Relaxed structures from a DFT study of a free-standing (-201) film of 8 cation layers cut from β (C2/m) Ga2O3; indexed on a 12.2 × 3.0 × 5.8 Å cell, bare

They can include metastable forms, forms that only their symmetry keeps from distorting, and reference structures, such as a clean host or a free molecule. Many lattices were held, and may come from another functional. Learned potentials proposed many of the starting structures, and made any amorphous part.

A film (16 Ga and 24 O atoms), relaxed in r2SCAN+rVV10:
40
Lattice="3.0421 0 0 1.521 7.3714 0 0 0 31.5" pbc="T T F"
O 3.028 5.986 7.007
Ga 1.507 5.166 7.553
O 3.027 0.966 7.695
O 1.506 3.394 7.818
Ga 1.506 0.091 8.388
Ga 3.026 2.564 8.696
O 1.507 6.257 9.271
O 1.507 1.565 9.778
O 3.029 3.993 10.044
Ga 1.508 4.892 10.545
Ga 1.509 1.497 11.609
O 3.03 2.324 12.249
O 3.031 7.161 12.32
O 1.51 4.8 12.405
Ga 3.032 3.834 13.444
Ga 1.511 6.541 13.385
O 3.032 5.591 14.425
O 1.511 3.198 14.476
O 3.032 0.65 14.63
Ga 1.511 1.516 15.215
Ga 3.035 5.428 16.287
O 1.514 6.294 16.872
O 3.036 3.746 17.025
O 1.514 1.353 17.077
Ga 3.036 0.404 18.116
Ga 1.515 3.11 18.057
O 3.036 2.144 19.096
O 3.036 7.155 19.182
O 1.515 4.62 19.252
Ga 3.036 5.447 19.891
Ga 3.036 2.051 20.956
O 1.515 2.95 21.457
O 3.036 5.378 21.723
O 3.036 0.686 22.229
Ga 1.514 4.377 22.805
Ga 3.036 6.852 23.112
O 3.035 3.548 23.683
O 1.515 5.976 23.805
Ga 3.036 1.776 23.948
O 1.515 0.955 24.493
